Relaxed point defects in MgCO3 (R-3c)

Each is one defect in a periodic cell, named by the atoms that it adds and removes. Nearby atoms may have rearranged, and its site needn't be the most stable one. Unless it was free, the lattice is the bulk crystal's, which may come from another functional.

One O vacancy (C22Mg22O65, charge +2), loosely relaxed in r2SCAN+rVV10:
109
Lattice="-2.3131 -1.3355 9.901 -9.2523 2.6709 -4.9505 2.3131 -9.3482 -4.9505" pbc="T T T"
Mg -6.878 -3.891 -7.522
O -3.057 -7.776 -6.219
C -7.481 -6.685 -6.191
C -2.396 -6.662 -6.185
O -3.053 -5.549 -6.169
O -5.278 -3.808 -6.161
O -7.938 -2.705 -6.211
O -7.464 -5.522 -6.108
Mg -6.937 -1.364 -4.994
Mg -9.244 2.664 -4.944
Mg -4.507 -5.163 -4.769
O -5.912 -7.927 -3.89
C -4.621 -7.966 -3.776
O -5.864 -0.071 -3.834
O -1.277 -8.032 -3.709
C 0.007 -8.025 -3.667
O -3.961 -6.856 -3.737
O 0.659 -6.914 -3.688
O -6.288 -5.122 -3.742
O -1.646 -5.105 -3.696
O -8.225 -4.003 -3.702
C -6.933 -3.998 -3.711
C -2.247 -3.965 -3.663
O -6.287 -2.889 -3.705
O -8.604 -1.127 -3.728
O -8.605 1.108 -3.684
O 0.663 -9.147 -3.587
O -3.537 -3.928 -3.608
Mg -6.823 1.17 -2.667
Mg -6.935 -6.671 -2.482
Mg -2.297 -6.673 -2.467
Mg -4.614 -2.637 -2.44
O -5.265 -6.464 -1.265
C -6.961 -1.309 -1.262
O -5.674 -1.293 -1.276
O -7.616 -0.184 -1.275
O -9.825 1.5 -1.317
O -0.95 -9.353 -1.232
O -2.891 -8.236 -1.212
O -0.625 -6.484 -1.215
O -7.975 -5.36 -1.234
O -3.329 -5.357 -1.23
C 0.022 -5.363 -1.238
C -4.618 -5.347 -1.246
O -5.264 -4.229 -1.248
O -0.615 -4.249 -1.234
O -2.939 -2.454 -1.228
O -7.603 -2.421 -1.238
C -2.301 -1.337 -1.218
O -1.012 -1.327 -1.215
O -2.955 -0.22 -1.205
Mg -4.61 -8.008 -0.023
Mg -6.937 -4.022 -0.043
Mg -2.314 -4.027 -0.017
Mg -4.655 0.03 -0.036
Mg -9.2 -0.124 0.09
Mg -0.194 -7.92 0.173
O 0.672 -9.535 1.13
O -4.068 -1.548 1.138
O -6.283 -7.831 1.242
O -6.33 -5.594 1.234
O -8.589 -3.785 1.168
O -3.997 -3.772 1.23
C -9.235 -2.673 1.234
O -5.965 -2.708 1.22
C -4.683 -2.686 1.188
O -1.288 -2.686 1.233
C 0.002 -2.687 1.236
O -6.316 0.258 1.228
O -1.756 -7.79 1.349
C -6.939 -6.721 1.284
C -2.38 -6.658 1.292
O -3.662 -6.643 1.254
O -1.692 -5.57 1.252
O -8.581 -1.564 1.291
O -8.234 -6.76 1.394
Mg -2.502 -1.434 2.31
Mg -2.351 -9.364 2.525
Mg -4.652 -5.323 2.48
Mg -0.012 -5.341 2.489
Mg -6.908 -1.334 2.482
O -0.662 -9.139 3.737
O -3.425 -8.008 3.736
C -0.014 -8.022 3.725
O -0.656 -6.905 3.721
O -2.953 -5.111 3.712
C -6.932 -4.02 3.72
O -5.645 -4.027 3.74
C -2.303 -4.002 3.713
O -1.013 -3.999 3.731
O -7.582 -2.913 3.683
O -2.939 -2.874 3.694
O -9.875 -1.105 3.723
O -5.202 -1.125 3.684
C -9.236 0.015 3.697
O -7.946 0.028 3.662
C -4.566 -0.005 3.714
O -9.89 1.129 3.703
Mg -2.323 -6.68 4.951
Mg -4.584 -2.683 4.959
C -6.886 -1.372 6.132
O -1.267 -5.342 6.194
O -3.891 -4.206 6.201
O -6.227 -2.471 6.18
O -1.636 -2.42 6.169
O -3.576 -1.306 6.198
C -2.295 -1.313 6.157
O -6.285 -0.235 6.168
Mg -2.277 -3.987 7.453

One C vacancy (C21Mg22O66, charge -4), loosely relaxed in r2SCAN+rVV10:
109
Lattice="-2.3131 -1.3355 9.901 -9.2523 2.6709 -4.9505 2.3131 -9.3482 -4.9505" pbc="T T T"
Mg -7.069 -4.203 -7.281
O -2.781 -7.822 -6.376
O -7.854 -5.696 -6.377
C -2.236 -6.68 -6.262
O -5.323 -3.86 -6.146
O -8.039 -2.657 -6.103
O -5.049 -7.287 -5.415
Mg -4.637 -5.415 -4.897
Mg -7.157 -1.215 -4.806
C -4.752 -7.795 -4.125
O 0.609 -9.024 -3.988
O -8.496 1.157 -3.935
O -1.314 -7.94 -3.759
C -0.027 -7.92 -3.836
O 0.619 -6.809 -3.78
O -6.335 -5.082 -3.684
O -1.666 -5.103 -3.708
O -8.273 -3.977 -3.68
C -6.983 -3.974 -3.692
O -3.602 -3.99 -3.725
C -2.313 -3.994 -3.722
O -6.342 -2.855 -3.706
O -3.989 -1.139 -3.744
O -5.91 0 -3.658
O -4.105 -6.74 -3.487
O -8.717 -1.031 -3.442
C -9.33 0.239 -3.293
Mg -6.863 -6.718 -2.519
Mg -2.421 -6.692 -2.485
Mg -4.612 -2.721 -2.51
Mg -9.245 -2.615 -2.413
Mg -7.201 1.298 -2.299
O -9.37 0.793 -1.948
O -1.025 -1.298 -1.364
C -9.23 -5.36 -1.257
O -2.934 -2.447 -1.296
O -5.554 -1.497 -1.273
C -2.309 -1.322 -1.323
O -2.972 -0.217 -1.341
O -1.063 -9.364 -1.225
O -2.992 -8.26 -1.237
O -0.749 -6.395 -1.24
O -7.943 -5.385 -1.226
C -4.616 -5.341 -1.156
O -3.332 -5.322 -1.157
C -0.074 -5.301 -1.211
O -5.273 -4.231 -1.22
O -0.683 -4.161 -1.226
O -7.508 -2.628 -1.211
C -6.842 -1.516 -1.215
O -7.465 -0.432 -1.161
O -5.279 -6.444 -1.084
Mg 0.083 -7.991 -0.092
Mg -9.162 0.049 -0.093
Mg -4.644 0.02 -0.083
Mg -4.648 -8.027 0.032
Mg -6.944 -4.062 0.074
Mg -2.257 -3.829 0.137
O -6.272 0.391 0.95
O -4.073 -1.513 1.108
O 0.623 -9.569 1.215
O -1.662 -7.758 1.203
C -2.315 -6.646 1.24
C -4.678 -2.614 1.218
O -1.369 -2.439 1.219
O -8.611 -1.6 1.207
O -6.302 -7.799 1.32
O -8.236 -6.684 1.252
C -6.952 -6.693 1.287
O -3.607 -6.67 1.252
O -6.305 -5.568 1.294
O -1.687 -5.523 1.28
O -8.633 -3.837 1.291
O -4.033 -3.747 1.26
C -9.255 -2.713 1.274
O -5.982 -2.652 1.275
O -8.315 1.223 1.37
Mg -6.93 -1.043 2.262
Mg -2.304 -9.335 2.421
Mg -4.656 -5.306 2.49
Mg -1.649 -0.693 2.715
O -0.634 -9.138 3.65
O -9.884 -1.115 3.61
O -5.31 -1.137 3.618
O -3.246 -7.959 3.674
O -5.226 -6.915 3.699
O -0.612 -6.907 3.711
O -3.036 -5.13 3.713
O -5.729 -4.026 3.73
C -9.243 -0.004 3.698
C -4.652 -0.026 3.681
O -9.873 1.119 3.692
C -7.035 -4.035 3.757
C -2.344 -4.02 3.788
O -7.687 -2.947 3.791
O -2.94 -2.9 3.817
O -7.957 -0.025 3.789
O -1.068 -4.14 3.875
Mg -2.304 -6.625 4.931
Mg -4.663 -2.662 4.88
Mg -11.538 1.286 4.899
O -3.623 -1.335 6.141
O -6.266 -0.251 6.108
O -3.986 -4.21 6.161
O -1.681 -2.45 6.155
C -6.948 -1.353 6.171
C -2.326 -1.336 6.155
O -1.299 -5.37 6.251
Mg -2.309 -3.994 7.407

One interstitial O atom (C22Mg22O67, charge -2), loosely relaxed in r2SCAN+rVV10:
111
Lattice="-2.3131 -1.3355 9.901 -9.2523 2.6709 -4.9505 2.3131 -9.3482 -4.9505" pbc="T T T"
Mg -6.766 -3.894 -7.335
O -2.948 -7.826 -6.174
C -6.948 -6.672 -6.175
O -5.658 -6.687 -6.186
C -2.303 -6.704 -6.179
O -7.581 -5.557 -6.158
O -7.964 -2.681 -6.151
O -5.221 -3.816 -6.043
Mg -6.656 -1.369 -5.004
Mg 2.306 -9.344 -4.925
Mg -4.652 -5.32 -4.936
O -4.41 -2.064 -4.692
C -4.635 -8.041 -3.727
O -1.25 -8.028 -3.661
O -3.987 -6.928 -3.73
O 0.688 -6.902 -3.685
O -6.355 -5.17 -3.689
O -1.585 -5.187 -3.717
O -8.317 -4.098 -3.717
C -7.024 -4.064 -3.663
C -2.286 -4.1 -3.669
O -8.572 -1.119 -3.741
C -9.227 -0.017 -3.725
O -5.894 0.088 -3.695
O -8.608 1.118 -3.709
O 0.699 -9.125 -3.582
C 0.045 -8.015 -3.642
O -3.556 -4.195 -3.574
O -6.444 -2.939 -3.56
O -3.893 -0.648 -2.973
Mg -4.588 -2.576 -2.693
Mg -6.967 -6.712 -2.494
Mg -2.305 -6.695 -2.481
Mg -6.964 1.346 -2.472
O -2.968 -8.234 -1.268
O -5.289 -6.44 -1.293
O -7.978 -5.362 -1.272
C -4.623 -5.327 -1.269
O -5.241 -4.208 -1.291
O -0.644 -6.479 -1.229
O -3.333 -5.382 -1.213
C 0.008 -5.362 -1.219
O -0.655 -4.251 -1.236
O -7.631 -2.438 -1.246
O -2.933 -2.432 -1.192
O -0.957 -1.382 -1.212
C -6.97 -1.329 -1.237
O -5.692 -1.332 -1.216
O -7.616 -0.205 -1.248
O -9.913 1.556 -1.22
C -2.249 -1.345 -1.105
O -2.801 -0.208 -0.899
Mg -4.665 -7.953 -0.067
Mg -6.928 -3.993 -0.061
Mg -0.034 -8.049 -0.011
Mg -2.318 -4.022 -0.011
Mg -9.273 -0.013 -0.023
Mg -4.61 -0.036 0.036
O -8.662 -3.807 1.032
O -6.31 -5.56 1.145
C -9.271 -2.685 1.145
O -5.894 -2.656 1.093
O 0.591 -9.615 1.23
O -6.323 -7.783 1.225
O -1.701 -7.809 1.23
O -8.251 -6.657 1.244
C -6.963 -6.664 1.207
O -3.619 -6.651 1.23
C -2.331 -6.686 1.232
O -1.669 -5.575 1.227
O -3.966 -3.795 1.181
C -4.619 -2.685 1.195
O -1.271 -2.697 1.24
O -8.637 -1.564 1.156
O -6.307 0.189 1.231
O -8.239 1.315 1.217
O -3.973 -1.566 1.297
Mg -4.677 -5.331 2.443
Mg 0.006 -5.348 2.433
Mg -6.959 -1.419 2.422
Mg -2.368 -9.44 2.471
Mg -2.319 -1.363 2.5
O -7.721 -2.965 3.308
O -5.597 -3.973 3.428
O -0.667 -6.923 3.646
O -0.659 -9.151 3.695
O -3.326 -8.053 3.721
C -0.015 -8.032 3.674
O -5.262 -6.93 3.717
O -2.954 -5.159 3.704
C -2.324 -4.036 3.705
O -1.03 -4.03 3.69
O -2.96 -2.917 3.727
O -9.884 -1.126 3.715
O -5.32 -1.122 3.734
C -9.253 -0.009 3.695
O -7.966 0.016 3.661
C -4.663 -0.021 3.72
O -3.37 -0.035 3.74
O -9.907 1.112 3.71
C -6.885 -3.904 3.933
Mg -2.284 -6.719 4.939
Mg -4.784 -2.816 4.877
O -6.342 0.023 6.143
O -1.312 -5.353 6.177
O -4.007 -4.287 6.213
O -1.686 -2.493 6.179
O -3.644 -1.41 6.173
C -2.358 -1.391 6.175
C -6.931 -1.1 6.408
Mg -2.307 -4.043 7.436

One interstitial O atom (C22Mg22O67, charge -1, atomic moments summing to 0.9 μB), loosely relaxed in r2SCAN+rVV10:
111
Lattice="-2.3131 -1.3355 9.901 -9.2523 2.6709 -4.9505 2.3131 -9.3482 -4.9505" pbc="T T T"
Mg -6.851 -3.985 -7.372
O -2.951 -7.823 -6.181
C -6.95 -6.685 -6.178
O -5.66 -6.693 -6.192
C -2.308 -6.7 -6.186
O -7.585 -5.567 -6.16
O -7.954 -2.682 -6.159
O -5.234 -3.826 -6.144
Mg -4.657 -5.335 -4.962
Mg -6.842 -1.345 -4.946
O -4.409 -2.149 -4.765
C -4.632 -8.017 -3.729
O -1.258 -8.018 -3.67
C 0.034 -8.013 -3.656
O -3.987 -6.902 -3.731
O 0.674 -6.895 -3.689
O -1.632 -5.157 -3.714
O -6.338 -5.144 -3.7
O -8.306 -4.077 -3.708
C -2.303 -4.056 -3.697
C -7.015 -4.045 -3.663
O -8.591 -1.124 -3.73
C -9.243 -0.014 -3.718
O -5.897 0.047 -3.702
O -8.612 1.111 -3.709
O 0.686 -9.124 -3.609
O -3.588 -4.093 -3.644
O -6.427 -2.916 -3.571
O -3.902 -0.749 -3.063
Mg -6.962 -6.7 -2.491
Mg -2.31 -6.692 -2.478
Mg -4.634 -2.599 -2.526
Mg -6.959 1.336 -2.474
O -2.967 -8.242 -1.26
O -5.277 -6.447 -1.288
O -7.971 -5.356 -1.253
C -4.624 -5.331 -1.273
O -5.257 -4.214 -1.278
O -0.638 -6.473 -1.235
O -3.333 -5.358 -1.247
C 0.011 -5.358 -1.227
O -0.642 -4.244 -1.243
O -7.627 -2.444 -1.215
O -2.941 -2.431 -1.194
O -0.972 -1.374 -1.219
C -6.972 -1.332 -1.216
O -5.691 -1.329 -1.195
O -7.617 -0.211 -1.239
O -9.914 1.548 -1.224
C -2.263 -1.337 -1.128
O -2.832 -0.201 -0.958
Mg -4.66 -7.978 -0.054
Mg -0.025 -8.047 -0.005
Mg -6.934 -4.004 -0.029
Mg -2.313 -4.021 -0.013
Mg -9.272 -0.011 -0.009
Mg -4.611 -0.013 0.035
Mg -0.007 -0.003 0.015
O -6.305 -5.581 1.141
O -5.903 -2.651 1.129
O 0.604 -9.605 1.235
O -6.32 -7.803 1.221
O -1.682 -7.811 1.237
O -8.247 -6.674 1.231
C -6.958 -6.684 1.199
O -3.603 -6.67 1.198
C -2.314 -6.69 1.222
O -1.662 -5.575 1.224
O -8.615 -3.792 1.186
O -3.975 -3.79 1.168
C -9.262 -2.68 1.21
C -4.622 -2.677 1.198
O -1.282 -2.693 1.24
O -8.627 -1.559 1.21
O -6.298 0.215 1.229
O -8.234 1.33 1.219
O -3.98 -1.556 1.288
Mg -4.636 -5.374 2.395
Mg -6.93 -1.352 2.42
Mg -2.348 -9.413 2.476
Mg -0.002 -5.354 2.46
Mg -2.317 -1.356 2.491
O -5.57 -4.021 3.383
O -7.649 -2.899 3.476
O -0.652 -9.146 3.703
O -3.331 -8.041 3.72
C -0.008 -8.029 3.7
O -5.269 -6.926 3.703
O -0.651 -6.913 3.699
O -2.952 -5.154 3.695
C -2.315 -4.035 3.698
O -1.023 -4.028 3.699
O -2.956 -2.918 3.708
O -9.89 -1.13 3.717
O -5.313 -1.127 3.739
C -9.254 -0.01 3.697
O -7.967 0.005 3.666
C -4.652 -0.02 3.725
O -3.362 -0.033 3.735
O -9.906 1.107 3.706
C -6.835 -4.008 3.857
Mg -2.3 -6.707 4.941
Mg -4.71 -2.779 4.852
O -1.301 -5.356 6.185
O -4.01 -4.254 6.182
O -1.684 -2.485 6.179
O -3.636 -1.392 6.168
C -2.349 -1.378 6.175
O -6.342 -0.019 6.173
C -6.93 -1.152 6.389
Mg -2.314 -4.026 7.426

One interstitial Mg atom (C22Mg23O66, charge +2), loosely relaxed in r2SCAN+rVV10:
111
Lattice="-2.3131 -1.3355 9.901 -9.2523 2.6709 -4.9505 2.3131 -9.3482 -4.9505" pbc="T T T"
Mg -7.003 -4.037 -7.483
O -5.255 -3.803 -6.318
O -2.968 -7.782 -6.185
C -6.965 -6.686 -6.202
O -5.672 -6.706 -6.221
C -2.308 -6.674 -6.188
O -7.588 -5.557 -6.188
O -7.957 -2.69 -6.183
Mg -4.61 -5.545 -4.999
Mg -7.136 -1.253 -4.991
Mg -4.628 -2.668 -4.514
O -6.252 -5.082 -3.763
O -5.902 -0.06 -3.754
O 0.641 -9.115 -3.717
C -4.628 -8.018 -3.698
O -1.301 -8.005 -3.69
C -0.012 -8.005 -3.715
O -3.97 -6.906 -3.684
O 0.626 -6.886 -3.732
O -1.668 -5.105 -3.683
O -8.216 -4.01 -3.695
C -6.949 -4.01 -3.723
O -3.631 -4.038 -3.701
C -2.304 -4.009 -3.712
O -6.32 -2.84 -3.71
O -8.642 -1.121 -3.68
O -3.934 -1.129 -3.69
O -8.605 1.108 -3.715
Mg -6.93 -6.677 -2.459
Mg -6.951 1.33 -2.484
Mg -2.314 -6.691 -2.443
Mg -4.617 -2.665 -1.926
O -7.952 -5.336 -1.251
O -2.968 -8.236 -1.227
O -5.248 -6.501 -1.246
O -0.647 -6.464 -1.233
C -4.63 -5.381 -1.204
C 0 -5.353 -1.238
C -9.243 -5.343 -1.24
O -3.346 -5.325 -1.224
O -5.318 -4.282 -1.159
O -0.633 -4.229 -1.234
O -7.559 -2.443 -1.233
C -6.971 -1.301 -1.203
O -5.674 -1.254 -1.152
C -2.267 -1.324 -1.193
O -0.988 -1.304 -1.238
O -7.629 -0.204 -1.242
O -2.961 -0.242 -1.22
O -9.928 1.557 -1.24
O -2.872 -2.471 -1.14
Mg -9.233 -8 0.008
Mg -4.631 -8.029 0.003
Mg -0.01 -8.033 -0.008
Mg -6.987 -4.032 0.027
Mg -9.277 0.011 0.004
Mg -2.27 -4.04 0.061
Mg -4.62 0.048 0.05
O 0.681 -9.549 1.247
O -6.291 -7.812 1.242
O -1.649 -7.82 1.241
O -8.218 -6.678 1.231
C -6.929 -6.691 1.235
O -3.584 -6.709 1.217
C -2.294 -6.708 1.237
O -6.273 -5.579 1.231
O -8.637 -3.794 1.234
O -3.98 -3.785 1.242
C -9.273 -2.667 1.232
O -5.929 -2.685 1.24
O -8.619 -1.557 1.222
O -6.302 0.217 1.239
O -8.227 1.348 1.24
O -1.654 -5.588 1.256
C -4.636 -2.674 1.253
O -1.305 -2.655 1.257
C -0.022 -2.662 1.26
O -4.005 -1.551 1.255
Mg -4.565 -5.391 2.416
Mg -6.943 -1.288 2.425
Mg -2.287 -9.339 2.515
Mg -0.009 -5.346 2.509
Mg -2.322 -1.32 2.459
C -6.939 -4.017 3.398
O -5.656 -4.006 3.591
O -7.595 -2.912 3.586
O -0.632 -9.13 3.726
O -3.336 -8.015 3.718
O -5.261 -6.883 3.719
O -0.64 -6.9 3.711
O -2.965 -5.122 3.716
C -2.301 -4.016 3.707
O -1.017 -4.022 3.725
O -2.934 -2.89 3.687
O -9.911 -1.094 3.681
O -5.298 -1.123 3.733
C -9.247 0.015 3.703
O -7.959 -0.018 3.717
C -4.644 -0.004 3.723
O -3.357 -0.023 3.723
O -9.879 1.132 3.716
Mg -2.296 -6.677 4.936
Mg -4.455 -2.546 4.923
O -1.309 -5.335 6.19
O -4.032 -4.206 6.15
O -1.673 -2.438 6.192
C -6.938 -1.331 6.197
O -3.58 -1.298 6.225
C -2.287 -1.307 6.212
O -6.301 -0.237 6.232
Mg -2.311 -3.994 7.42

One interstitial Mg atom (C22Mg23O66, charge +1, atomic moments summing to 0.7 μB), loosely relaxed in r2SCAN+rVV10:
111
Lattice="-2.3131 -1.3355 9.901 -9.2523 2.6709 -4.9505 2.3131 -9.3482 -4.9505" pbc="T T T"
Mg -6.935 -4.03 -7.431
O -2.96 -7.792 -6.183
C -6.962 -6.698 -6.195
O -5.672 -6.72 -6.216
C -2.302 -6.683 -6.185
O -7.591 -5.573 -6.179
O -5.271 -3.826 -6.23
O -7.972 -2.684 -6.189
Mg -4.631 -5.478 -5.033
Mg -7.053 -1.268 -5.037
Mg -4.624 -2.673 -4.672
O 0.645 -9.116 -3.709
C -4.636 -8.016 -3.699
O -1.29 -7.997 -3.688
C 0.001 -8 -3.7
O -3.981 -6.901 -3.712
O 0.646 -6.886 -3.704
O -6.262 -5.106 -3.733
O -1.695 -5.104 -3.686
O -8.2 -3.996 -3.698
C -6.927 -4.014 -3.7
O -3.639 -3.999 -3.66
C -2.317 -3.994 -3.692
O -6.272 -2.866 -3.668
O -3.97 -1.158 -3.657
O -8.612 -1.123 -3.714
O -5.912 -0.048 -3.732
O -8.6 1.11 -3.716
Mg -6.939 -6.672 -2.462
Mg -2.327 -6.684 -2.452
Mg -9.242 -2.672 -2.454
Mg -6.946 1.319 -2.478
Mg -4.628 -2.675 -2.06
O -1.036 -9.357 -1.232
O -2.964 -8.225 -1.219
O -5.252 -6.497 -1.248
O -0.659 -6.461 -1.228
C -4.63 -5.376 -1.204
C -9.25 -5.338 -1.24
O -7.961 -5.33 -1.246
O -3.344 -5.332 -1.217
C -0.01 -5.349 -1.239
O -5.308 -4.275 -1.161
O -0.645 -4.225 -1.238
O -7.557 -2.449 -1.229
C -6.956 -1.314 -1.204
O -5.661 -1.273 -1.165
C -2.285 -1.324 -1.194
O -1.003 -1.31 -1.233
O -7.615 -0.213 -1.234
O -2.963 -0.232 -1.213
O -9.928 1.543 -1.235
O -2.905 -2.461 -1.148
Mg -9.239 -7.999 0.01
Mg -4.627 -8.026 0.018
Mg -0.007 -8.02 -0.003
Mg -9.268 0.004 0.007
Mg -6.971 -4.027 0.057
Mg -2.284 -4.032 0.051
Mg -4.625 0.036 0.057
O 0.654 -9.554 1.245
O -6.292 -7.834 1.249
O -1.659 -7.811 1.245
O -8.213 -6.686 1.227
C -6.923 -6.707 1.228
O -3.591 -6.689 1.248
O -6.257 -5.607 1.197
O -8.667 -3.795 1.197
O -3.973 -3.774 1.238
C -9.287 -2.666 1.224
C -4.621 -2.658 1.245
C -0.001 -2.671 1.244
O -5.908 -2.648 1.204
O -8.628 -1.559 1.22
O -8.238 1.346 1.241
C -2.302 -6.695 1.251
O -1.653 -5.579 1.258
O -1.286 -2.67 1.25
O -3.978 -1.538 1.265
O -6.311 0.216 1.263
Mg -2.293 -9.351 2.503
Mg -4.605 -5.333 2.47
Mg -6.97 -1.337 2.472
Mg -2.311 -1.327 2.464
C -6.939 -4.014 3.211
O -0.638 -9.128 3.726
O -3.327 -8.024 3.727
O -5.255 -6.897 3.717
O -0.649 -6.897 3.701
O -2.944 -5.124 3.724
O -5.624 -3.996 3.671
C -2.286 -4.017 3.709
O -1 -4.027 3.719
O -7.614 -2.882 3.67
O -2.914 -2.889 3.69
O -9.925 -1.08 3.685
O -5.287 -1.11 3.726
C -9.259 0.027 3.707
O -7.972 0.003 3.725
C -4.637 0.006 3.722
O -9.891 1.146 3.716
Mg -4.506 -2.608 4.874
Mg -2.303 -6.68 4.953
O -1.326 -5.323 6.194
O -4.02 -4.205 6.174
O -1.673 -2.441 6.19
C -6.947 -1.351 6.213
O -3.598 -1.318 6.193
C -2.305 -1.319 6.196
O -6.294 -0.258 6.225
Mg -2.321 -3.989 7.422

One interstitial C atom (C23Mg22O66, charge +4), loosely relaxed in r2SCAN+rVV10:
111
Lattice="-2.3131 -1.3355 9.901 -9.2523 2.6709 -4.9505 2.3131 -9.3482 -4.9505" pbc="T T T"
Mg -6.952 -4.037 -7.465
O -2.953 -7.773 -6.28
C -6.985 -6.674 -6.195
O -5.693 -6.689 -6.227
C -2.28 -6.674 -6.245
O -7.6 -5.539 -6.15
O -5.256 -3.802 -6.216
O -7.969 -2.728 -6.223
Mg -4.592 -5.474 -5.143
Mg -7.065 -1.324 -5.134
O -3.984 -6.876 -3.77
O -8.594 -1.143 -3.77
O 0.618 -9.078 -3.741
C -4.65 -7.99 -3.73
C -0.014 -7.955 -3.728
O -1.307 -7.93 -3.709
O 0.634 -6.843 -3.739
O -6.144 -5.147 -3.731
O -1.959 -4.991 -3.695
C -6.821 -4.14 -3.702
O -7.986 -3.825 -3.7
C -2.278 -3.825 -3.706
O -3.9 -3.737 -3.704
O -5.92 -2.747 -3.71
C -4.63 -2.662 -3.709
O -4.055 -1.49 -3.701
O -6 -0.131 -3.725
C -9.228 -0.01 -3.744
O -8.584 1.102 -3.741
Mg -7.017 1.371 -2.458
Mg -6.973 -6.781 -2.443
Mg -2.384 -6.708 -2.43
Mg -9.234 -2.614 -2.433
O -5.254 -6.529 -1.303
O -0.683 -6.467 -1.261
C -9.227 -5.351 -1.292
O -7.937 -5.353 -1.323
C -0.006 -5.372 -1.299
O -0.623 -4.239 -1.339
O -0.948 -1.256 -1.289
O -2.984 -0.306 -1.257
O -7.683 -0.192 -1.278
O -9.95 1.573 -1.254
O -2.981 -8.241 -1.218
C -4.673 -5.396 -1.23
O -3.392 -5.284 -1.249
O -5.403 -4.323 -1.168
O -2.747 -2.528 -1.178
O -7.508 -2.427 -1.245
C -6.982 -1.257 -1.213
C -2.218 -1.34 -1.229
O -5.687 -1.139 -1.152
Mg -4.605 -2.642 -0.921
Mg -0.085 -8.092 -0.115
Mg -9.232 -7.987 0.022
Mg -4.634 -7.993 -0.033
Mg -2.158 -4.103 0.045
Mg -9.296 0.027 -0.006
Mg -7.065 -4.096 0.053
Mg -4.643 0.169 0.054
O 0.633 -9.535 1.218
O -1.644 -7.857 1.22
O -6.267 -7.835 1.244
O -8.196 -6.689 1.23
C -6.907 -6.71 1.234
O -3.567 -6.72 1.215
C -2.277 -6.736 1.233
O -6.257 -5.597 1.226
O -8.669 -3.788 1.231
O -3.968 -3.784 1.214
C -9.306 -2.663 1.216
O -5.929 -2.702 1.249
O -1.263 -2.683 1.215
O -8.652 -1.554 1.211
O -4.011 -1.553 1.187
O -6.318 0.245 1.244
O -8.249 1.361 1.227
O -1.613 -5.627 1.256
C -4.639 -2.68 1.302
Mg -4.585 -5.372 2.434
Mg -7.002 -1.307 2.434
Mg -2.281 -1.32 2.402
Mg -2.239 -9.391 2.515
O -0.6 -6.895 3.639
C -6.93 -4.015 3.64
O -2.923 -2.886 3.606
O -5.329 -1.123 3.648
O -3.382 -0.044 3.622
O -0.627 -9.127 3.721
O -3.307 -8.037 3.677
O -5.216 -6.878 3.688
O -2.963 -5.115 3.732
O -5.637 -4.009 3.684
C -2.294 -4.011 3.68
O -1.013 -4.022 3.714
O -7.585 -2.903 3.688
O -9.892 -1.111 3.671
C -9.242 0.001 3.732
C -4.665 -0.013 3.661
O -9.885 1.109 3.747
O -7.955 -0.025 3.774
Mg -4.505 -2.571 4.743
Mg -2.223 -6.692 4.845
O -3.62 -1.308 6.118
O -1.347 -5.33 6.158
O -4.041 -4.073 6.153
O -1.682 -2.421 6.165
C -7.096 -1.404 6.201
C -2.325 -1.307 6.152
O -6.26 -0.522 6.195
Mg -2.24 -3.95 7.425
